Relaxed surfaces of Cs2MnSe2 (Ibam)

Miller indices refer to the conventional cell with roughly a = 7.5 Å, b = 14.2 Å, c = 6.4 Å. A slab's termination, or an adsorbate's site, needn't be the most stable one. Unless it was free, the lattice is the bulk crystal's, which may come from another functional.

A (110) slab (8 Cs, 4 Mn and 8 Se atoms), relaxed in r2SCAN+rVV10:
20
Lattice="6.5963 0 0 3.2982 8.0927 0 0 0 29.5525" pbc="T T F"
Cs 6.596 4.309 8.371
Se 3.298 4.155 9.606
Cs 3.298 0.476 10.185
Se 6.596 1.716 10.834
Mn 1.672 3.535 11.459
Mn 4.924 3.535 11.459
Se 6.596 5.4 11.985
Cs 3.298 6.647 12.609
Se 3.298 2.897 13.305
Cs 6.596 2.832 14.686
Cs 6.596 7.691 14.867
Se 3.298 7.626 16.248
Cs 3.298 3.876 16.944
Se 6.596 5.123 17.567
Mn 4.924 6.988 18.093
Mn 8.268 6.988 18.093
Se 3.298 0.714 18.718
Cs 6.596 1.954 19.367
Se 3.298 6.368 19.947
Cs 6.596 6.214 21.181

A (010) slab (8 Cs, 4 Mn and 8 Se atoms), relaxed in r2SCAN+rVV10:
20
Lattice="6.5963 0 0 0 7.5347 0 0 0 27.8066" pbc="T T F"
Cs 3.298 2.426 8.176
Cs 0 5.109 8.176
Se 0 1.373 8.942
Se 3.298 6.162 8.942
Mn 1.649 0 10.327
Mn 4.947 0 10.327
Se 3.298 1.367 11.704
Se 0 6.168 11.704
Cs 0 2.554 12.457
Cs 3.298 4.981 12.457
Cs 3.298 1.213 15.35
Cs 0 6.321 15.35
Se 0 2.4 16.102
Se 3.298 5.134 16.102
Mn 1.649 3.767 17.48
Mn 4.947 3.767 17.48
Se 3.298 2.394 18.865
Se 0 5.14 18.865
Cs 0 1.342 19.631
Cs 3.298 6.193 19.631

A (011) slab (8 Cs, 4 Mn and 8 Se atoms), relaxed in r2SCAN+rVV10:
20
Lattice="7.5347 0 0 -3.7673 7.8852 0 0 0 27.1982" pbc="T T F"
Cs 5.088 3.332 8.221
Se 1.334 2.76 8.391
Mn 0.409 0.872 9.509
Cs 1.196 6.099 9.5
Se -2.491 6.509 10.003
Se 6.161 1.249 11.213
Cs 2.737 2.081 11.663
Mn 3.751 7.161 12.108
Cs -1.169 4.582 12.627
Se 2.352 5.295 13.062
Se -2.343 7.711 14.141
Cs 4.945 0.538 14.574
Mn 3.792 5.845 15.095
Cs 1.039 3.039 15.538
Se 5.15 3.871 15.99
Se 2.499 6.497 17.2
Mn 3.366 4.249 17.694
Cs -1.188 6.907 17.701
Se 2.442 2.361 18.812
Cs 6.223 1.789 18.979

A (101) slab (20 Cs, 10 Mn and 20 Se atoms), relaxed in r2SCAN+rVV10:
50
Lattice="8.7389 0 0 -3.0012 8.2074 0 0 0 39.5957" pbc="T T F"
Cs -2.298 7.046 8.198
Se 0.689 5.241 8.506
Cs 2.962 2.527 8.828
Mn 2.65 6.424 9.154
Se 5.995 0.611 9.346
Se 4.334 5.349 10.669
Cs 7.481 3.386 10.757
Mn 4.402 7.867 11.209
Se 1.031 0.576 11.322
Cs 0.809 6.656 12.019
Cs 3.63 2.466 12.972
Se 6.524 0.295 13.496
Mn 0.135 1.256 13.611
Cs 5.845 5.734 13.935
Se 0.198 3.744 14.141
Se 1.537 0.36 15.559
Cs 1.576 6.558 15.866
Mn 1.585 2.856 16.084
Se 3.943 3.787 16.311
Cs 6.855 1.666 16.72
Cs 6.491 5.736 17.956
Se 0.665 3.589 18.351
Mn 3.023 4.523 18.565
Cs 3.019 0.825 18.846
Se 3.09 7.027 19.059
Se 4.379 3.656 20.537
Cs 7.451 1.651 20.749
Mn 4.446 6.161 21.03
Se -1.935 7.095 21.245
Cs 0.978 4.947 21.64
Cs 3.615 0.81 22.875
Se 3.526 6.897 23.285
Mn -2.855 7.828 23.512
Cs 5.893 4.126 23.729
Se 0.194 2.116 24.037
Se -1.469 6.939 25.455
Cs 1.623 4.95 25.661
Mn 1.596 1.22 25.984
Se 3.946 2.181 26.099
Cs 6.839 0.01 26.624
Cs 6.659 4.027 27.576
Se 0.7 1.9 28.274
Mn 3.066 2.817 28.387
Cs -0.013 7.297 28.839
Se 3.134 5.334 28.927
Se 4.475 1.864 30.249
Mn 4.818 4.259 30.441
Cs 4.507 8.156 30.768
Se -1.959 5.442 31.09
Cs 1.028 3.637 31.398

A (130) slab (12 Cs, 6 Mn and 12 Se atoms), relaxed in r2SCAN+rVV10:
30
Lattice="6.5963 0 0 3.2982 13.3804 0 0 0 30.7814" pbc="T T F"
Cs 3.298 5.248 8.274
Se 6.596 5.437 9.515
Cs 6.596 8.961 10.867
Se 3.298 7.691 10.986
Mn 1.643 5.779 11.425
Mn 4.953 5.779 11.425
Cs 6.596 2.462 11.715
Se 3.298 3.883 11.729
Cs 3.298 11.067 12.338
Se 6.596 6.177 13.326
Se 6.596 11.633 13.479
Cs 3.298 6.777 14.576
Cs 3.298 1.966 14.783
Se 6.596 0.556 14.887
Mn 4.983 12.077 15.391
Mn 8.209 12.077 15.391
Se 3.298 10.217 15.895
Cs 6.596 8.808 15.999
Cs 6.596 3.996 16.205
Se 6.596 12.521 17.303
Se 3.298 4.596 17.455
Cs 3.298 13.087 18.443
Se 6.596 6.891 19.052
Cs 3.298 8.312 19.067
Mn 1.655 4.995 19.356
Mn 4.941 4.995 19.356
Se 6.596 3.082 19.795
Cs 3.298 1.812 19.914
Se 3.298 5.337 21.266
Cs 6.596 5.526 22.508

A (112) slab (16 Cs, 8 Mn and 16 Se atoms), relaxed in r2SCAN+rVV10:
40
Lattice="8.7389 0 0 -0.2469 13.7786 0 0 0 27.7183" pbc="T T F"
Cs 4.244 4.045 8.339
Se 8.385 12.223 8.267
Cs 3.009 12.756 9.02
Se 6.225 6.712 9.084
Cs 0.345 8.811 9.112
Mn 8.044 0.272 9.643
Se 5.859 1.385 10.05
Mn 4.166 7.537 9.974
Cs 8.272 4.148 10.431
Se 3.561 9.723 10.853
Se 2.582 5.925 11.029
Cs 6.699 11.241 11.262
Se 0.589 0.7 11.737
Mn 6.929 1.271 12.374
Cs 3.516 2.564 12.389
Mn 2.39 8.091 12.41
Cs 6.064 6.674 12.724
Se 0.077 8.859 12.988
Cs 2.249 11.794 13.31
Se 6.82 3.385 13.785
Se 5.438 13.462 13.938
Cs 1.27 5.054 14.416
Se 3.44 7.989 14.735
Cs 6.193 10.173 15.002
Cs 0.249 0.505 15.335
Mn 5.576 1.797 15.349
Mn 1.127 8.758 15.314
Se 3.176 2.366 15.984
Cs 5.557 5.605 16.462
Se 0.936 10.923 16.695
Se -0.046 7.126 16.869
Cs 3.985 12.7 17.293
Se 6.644 1.684 17.673
Mn 8.091 9.312 17.752
Mn 4.458 2.795 18.079
Cs 3.171 8.037 18.612
Se 6.031 10.136 18.641
Cs 0.5 4.098 18.715
Cs 8.013 12.804 19.387
Se 3.867 4.623 19.453

A (112) slab (24 Cs, 12 Mn and 24 Se atoms), relaxed in r2SCAN+rVV10:
60
Lattice="8.7389 0 0 -0.2469 13.7786 0 0 0 33.631" pbc="T T F"
Se 8.309 12.176 8.31
Cs 4.184 3.967 8.369
Se 6.171 6.639 9.028
Cs 2.959 12.751 8.956
Cs 0.256 8.801 9.109
Mn 8.018 0.232 9.684
Mn 4.123 7.515 9.901
Se 5.834 1.336 10.107
Cs 8.272 4.11 10.349
Se 3.527 9.72 10.736
Se 2.544 5.942 11.025
Cs 6.645 11.248 11.397
Se 0.626 0.702 11.73
Mn 6.975 1.28 12.394
Cs 3.528 2.624 12.415
Mn 2.398 8.141 12.364
Cs 6.054 6.731 12.649
Se 0.087 8.874 13.018
Cs 2.359 11.805 13.284
Se 6.911 3.45 13.713
Se 5.539 13.523 14.045
Cs 1.223 5.255 14.385
Se 3.502 8.101 14.681
Mn 5.671 1.938 15.338
Mn 1.159 8.851 15.328
Cs 0.388 0.64 15.354
Cs 6.426 10.17 15.355
Se 3.312 2.678 15.965
Cs 5.641 5.515 16.377
Se 1.069 11.042 16.626
Se -0.047 7.339 17.005
Cs 4.121 12.867 17.254
Se 6.698 1.924 17.667
Mn 4.34 2.664 18.294
Cs 0.883 3.962 18.277
Cs 3.336 8.212 18.275
Mn -0.137 9.53 18.302
Se 6.259 10.281 18.949
Cs -0.198 13.125 19.248
Se 4.223 4.859 19.585
Se 3.101 1.152 19.919
Cs 7.404 6.575 20.35
Se 0.934 9.509 20.612
Cs 3.709 11.65 20.985
Cs 6.483 1.977 21.217
Mn 3.036 3.323 21.236
Mn 7.362 10.241 21.266
Se 0.646 3.899 21.899
Cs 3.115 7.134 22.23
Se 7.219 12.439 22.607
Se 6.232 8.661 22.894
Cs 1.739 0.494 23.284
Se 4.177 3.269 23.524
Mn 5.64 10.866 23.733
Mn 1.992 4.371 23.944
Cs 0.766 9.583 24.516
Se 3.593 11.742 24.605
Cs 6.798 5.634 24.679
Cs 5.827 0.637 25.262
Se 1.451 6.208 25.317

A (321) slab (20 Cs, 10 Mn and 20 Se atoms), relaxed in r2SCAN+rVV10:
50
Lattice="8.7389 0 0 1.9778 18.2627 0 0 0 28.9338" pbc="T T F"
Cs 6.783 8.303 8.331
Se 3.168 9.876 8.307
Cs 4.317 13.129 8.377
Mn 2.782 7.777 9.459
Se 0.815 6.398 9.591
Se 6.639 11.219 10.315
Cs 5.049 0.128 10.461
Mn 4.341 10.17 10.509
Cs 9.055 13.716 10.725
Se 5.508 15.307 10.847
Se 4.406 7.755 11.384
Cs 3.017 4.49 11.511
Cs 9.452 9.429 11.65
Mn 5.556 12.961 11.814
Se 3.229 11.932 12.006
Cs 7.355 5.799 12.345
Se 9.104 16.643 12.658
Cs 0.873 0.799 12.905
Se 5.965 2.495 12.863
Mn 6.778 15.697 13.011
Cs 5.623 9.938 13.946
Mn 6.082 0.236 14.039
Se 6.809 13.36 13.988
Cs 3.289 14.897 13.981
Se 0.982 4.01 14.48
Se 5.734 17.531 14.452
Mn 7.395 3.042 14.893
Se 8.646 8.18 14.944
Cs 3.427 6.644 14.952
Cs 9.832 11.602 14.986
Mn 8.677 5.843 15.922
Cs 3.865 2.479 16.027
Se 7.512 0.783 16.069
Se 6.351 4.897 16.275
Cs 8.1 15.741 16.587
Se 3.487 9.608 16.927
Mn 1.159 8.579 17.118
Cs 6.003 12.112 17.282
Cs 3.699 17.05 17.422
Se 2.31 13.786 17.548
Se 1.208 6.234 18.086
Cs 6.4 7.824 18.208
Mn 2.375 11.37 18.424
Cs 8.428 3.149 18.471
Se 8.815 10.321 18.617
Se 5.901 15.142 19.342
Mn 3.934 13.763 19.473
Cs 2.399 8.412 20.555
Se 3.548 11.664 20.626
Cs 8.672 13.237 20.601

A (121) slab (12 Cs, 6 Mn and 12 Se atoms), relaxed in r2SCAN+rVV10:
30
Lattice="8.7389 0 0 0.7586 9.9854 0 0 0 28.2826" pbc="T T F"
Cs 4.911 0.499 8.369
Cs 1.5 7.814 8.674
Se 8.126 1.126 9.461
Mn 7.168 3.372 9.563
Se 4.734 3.58 10.013
Se 8.129 5.517 10.244
Se 4.479 7.929 10.543
Mn 5.702 5.731 10.966
Cs 2.318 1.131 11.562
Cs 7.863 8.605 11.986
Cs 2.304 5.024 12.212
Cs 6.864 2.547 12.911
Mn 4.397 7.98 13.099
Se 5.572 5.78 13.567
Se 2.055 8.192 14.049
Se 4.713 0.007 14.246
Se 1.196 2.42 14.729
Mn 2.371 0.22 15.197
Cs 8.643 5.652 15.385
Cs 4.463 3.176 16.083
Cs 8.403 9.579 16.31
Cs 4.45 7.068 16.734
Mn 1.066 2.468 17.33
Se 2.289 0.271 17.753
Se 7.378 2.682 18.05
Se 2.034 4.618 18.283
Mn 8.339 4.826 18.732
Se 7.381 7.073 18.835
Cs 5.268 0.385 19.621
Cs 1.858 7.7 19.927

A (021) slab (20 Cs, 10 Mn and 20 Se atoms), relaxed in r2SCAN+rVV10:
50
Lattice="7.5347 0 0 0 19.4741 0 0 0 26.6233" pbc="T T F"
Cs 0.743 5.919 8.159
Cs 3.029 15.653 8.159
Se 6.789 1.179 8.641
Se 4.518 10.917 8.643
Cs 2.904 1.749 8.72
Cs 0.869 11.483 8.721
Se 4.671 6.446 8.763
Se 6.636 16.185 8.763
Mn 3.685 8.689 8.915
Mn 0.089 18.427 8.915
Se 1.82 8.411 10.546
Se 1.955 18.148 10.545
Cs 5.975 3.833 10.779
Cs 5.333 13.571 10.78
Mn 3.301 6.366 10.903
Mn 0.473 16.104 10.903
Se 1.965 4.261 11.154
Se 1.807 13.998 11.153
Cs 6.083 8.987 11.275
Cs 5.225 18.725 11.275
Cs 0.93 1.328 12.793
Cs 2.845 11.066 12.792
Se 4.607 6.337 13.107
Se 6.702 16.075 13.107
Mn 3.294 4.151 13.312
Mn 0.479 13.888 13.312
Se 4.607 1.965 13.516
Se 6.702 11.702 13.516
Cs 0.93 6.975 13.831
Cs 2.845 16.711 13.831
Cs 5.225 9.052 15.348
Cs 6.083 18.789 15.348
Se 1.965 4.042 15.47
Se 1.807 13.779 15.47
Mn 3.301 1.937 15.721
Mn 0.473 11.672 15.72
Cs 5.975 4.469 15.844
Cs 5.333 14.206 15.844
Se 1.955 9.629 16.078
Se 1.82 19.366 16.077
Mn 0.089 9.35 17.708
Mn 3.685 19.087 17.709
Se 4.671 1.856 17.86
Cs 2.904 6.553 17.903
Se 6.636 11.592 17.86
Cs 0.869 16.293 17.903
Se 6.789 7.123 17.982
Se 4.518 16.86 17.98
Cs 0.743 2.383 18.464
Cs 3.029 12.123 18.465

A (312) slab (24 Cs, 12 Mn and 24 Se atoms), relaxed in r2SCAN+rVV10:
60
Lattice="8.7389 0 0 -3.5129 20.5833 0 0 0 27.7301" pbc="T T F"
Cs 4.128 1.035 8.149
Cs -1.886 17.942 8.097
Se 3.664 19.876 8.408
Se 1.105 16.273 8.788
Mn 3.077 17.591 9.051
Se 4.86 4.241 9.24
Mn 5.324 6.636 9.402
Se -1.216 7.627 9.378
Cs 7.963 2.521 9.599
Cs 1.676 5.659 9.663
Cs 3.32 13.725 10.03
Cs 0.957 10.188 10.113
Mn 4.734 19.552 10.691
Se 1.823 0.006 10.792
Se 6.226 11.635 10.803
Se 3.92 8.043 10.915
Se 4.671 16.993 10.896
Mn 6.25 9.13 10.984
Cs -1.078 14.814 11.338
Cs 1.045 18.37 11.702
Cs 4.11 2.354 12.225
Cs 6.393 5.622 12.446
Se 7.079 0.225 12.564
Se 0.705 3.74 12.681
Mn 0.681 1.191 12.772
Se 1.185 12.435 12.852
Mn -1.185 11.45 12.952
Se -1.258 8.925 13.276
Cs 1.812 6.999 13.679
Cs 4.078 10.413 13.711
Cs 3.651 14.815 14.024
Cs -2.823 18.229 14.055
Se 0.248 16.303 14.458
Mn 0.175 13.778 14.783
Se 6.544 12.793 14.883
Mn 1.822 3.454 14.962
Se 1.798 0.904 15.052
Se 4.163 4.42 15.169
Cs 1.336 19.606 15.287
Cs 7.132 2.29 15.509
Cs 6.684 6.857 16.032
Cs 0.068 10.414 16.397
Se 3.059 8.235 16.838
Mn 1.479 16.099 16.751
Se 3.809 17.185 16.819
Se 0.681 4.639 16.94
Se 1.504 13.593 16.931
Mn 2.996 5.676 17.042
Cs -1.968 15.04 17.622
Cs 4.41 11.503 17.705
Cs 3.279 2.123 18.135
Cs -2.687 19.569 18.071
Mn 2.404 18.592 18.332
Se 0.206 17.602 18.356
Se 6.382 0.404 18.493
Mn 4.653 7.637 18.683
Se 6.625 8.955 18.946
Se 4.066 5.351 19.325
Cs 7.115 3.609 19.586
Cs 0.877 7.285 19.637

A (211) slab (16 Cs, 8 Mn and 16 Se atoms), relaxed in r2SCAN+rVV10:
40
Lattice="8.7389 0 0 -0.5117 12.7723 0 0 0 29.3208" pbc="T T F"
Cs 1.175 10.072 8.209
Se 6.257 11.764 8.486
Cs 8.33 2.06 8.775
Se 3.964 8.083 9.18
Mn 5.916 9.483 9.245
Se 1.079 12.638 10.615
Mn 7.485 11.655 10.669
Cs 6.168 5.894 10.762
Se 7.556 9.125 11.122
Cs 4.03 2.206 11.377
Se 0.438 3.852 11.727
Cs 3.905 10.706 11.744
Cs 1.825 7.114 11.87
Mn 0.506 1.393 12.339
Se 6.938 0.343 12.478
Se 4.166 4.931 13.672
Mn 1.82 3.941 13.884
Cs 0.133 10.853 13.969
Se 1.858 1.47 14.493
Cs 6.666 7.413 14.473
Cs 7.058 3.004 14.847
Se 3.127 8.946 14.827
Mn 3.165 6.475 15.436
Cs 4.34 12.335 15.351
Se 0.818 5.485 15.648
Se 6.785 10.073 16.842
Mn 4.478 9.023 16.981
Cs 3.16 3.302 17.451
Se 4.546 6.565 17.593
Cs 0.567 12.483 17.576
Cs 0.955 8.21 17.943
Se 6.167 1.291 18.198
Cs 7.555 4.522 18.559
Se 3.393 10.55 18.705
Mn 5.726 11.534 18.651
Mn 7.808 0.933 20.075
Se 1.021 2.334 20.141
Cs 5.393 8.356 20.545
Se 6.954 11.425 20.835
Cs 3.809 0.344 21.111

A (312) slab (24 Cs, 12 Mn and 24 Se atoms), relaxed in r2SCAN+rVV10 with the first 26 atoms held:
60
Lattice="8.7389 0 0 -3.5129 20.5833 0 0 0 29.7091" pbc="T T F"
Se 0.687 3.696 12.606
Se 7.014 0.179 12.76
Mn 0.622 1.163 12.876
Mn -1.134 11.455 12.876
Se 1.213 12.439 12.991
Se -1.198 8.922 13.145
Cs 1.843 6.961 13.538
Cs 4.134 10.355 13.603
Cs 3.581 14.881 14.127
Cs -2.866 18.275 14.192
Se 0.175 16.314 14.585
Se 6.502 12.798 14.739
Mn 1.867 3.49 14.855
Mn 0.111 13.781 14.855
Se 4.214 4.473 14.97
Se 1.803 0.957 15.124
Cs 1.331 19.579 15.517
Cs 7.136 2.39 15.582
Cs 6.582 6.916 16.106
Cs 0.135 10.31 16.171
Se 3.176 8.348 16.564
Se 0.765 4.832 16.718
Mn 3.112 5.816 16.834
Mn 1.355 16.108 16.834
Se 3.703 17.091 16.949
Se 1.291 13.575 17.103
Cs -1.644 18.258 8.208
Se 3.575 19.819 8.643
Se 1.154 16.153 8.908
Mn 3.121 17.497 9.175
Cs -0.308 2.287 9.477
Cs 3.371 13.714 10.089
Cs 1.109 9.978 10.288
Se 6.461 11.702 10.625
Se 4.086 8.033 10.853
Mn 4.662 19.466 10.876
Se -1.752 20.453 11.022
Mn 6.058 9.367 11.138
Se 4.665 16.914 11.081
Cs -1.049 14.905 11.39
Cs 1.06 18.394 11.758
Cs 4.069 2.2 12.123
Cs 6.306 5.691 12.258
Cs 4.411 11.58 17.451
Cs -2.092 15.071 17.586
Cs -2.596 19.459 17.951
Cs 3.026 2.365 18.319
Se 6.051 0.356 18.629
Mn 4.659 7.903 18.571
Se 0.216 17.401 18.687
Mn 2.543 18.388 18.833
Se 6.63 9.237 18.857
Se 4.255 5.569 19.084
Cs 0.869 7.293 19.421
Cs 7.345 3.557 19.62
Cs 2.283 14.984 20.233
Mn 4.082 20.357 20.534
Se 0.823 1.118 20.801
Se 3.63 18.034 21.066
Cs 0.109 19.597 21.5
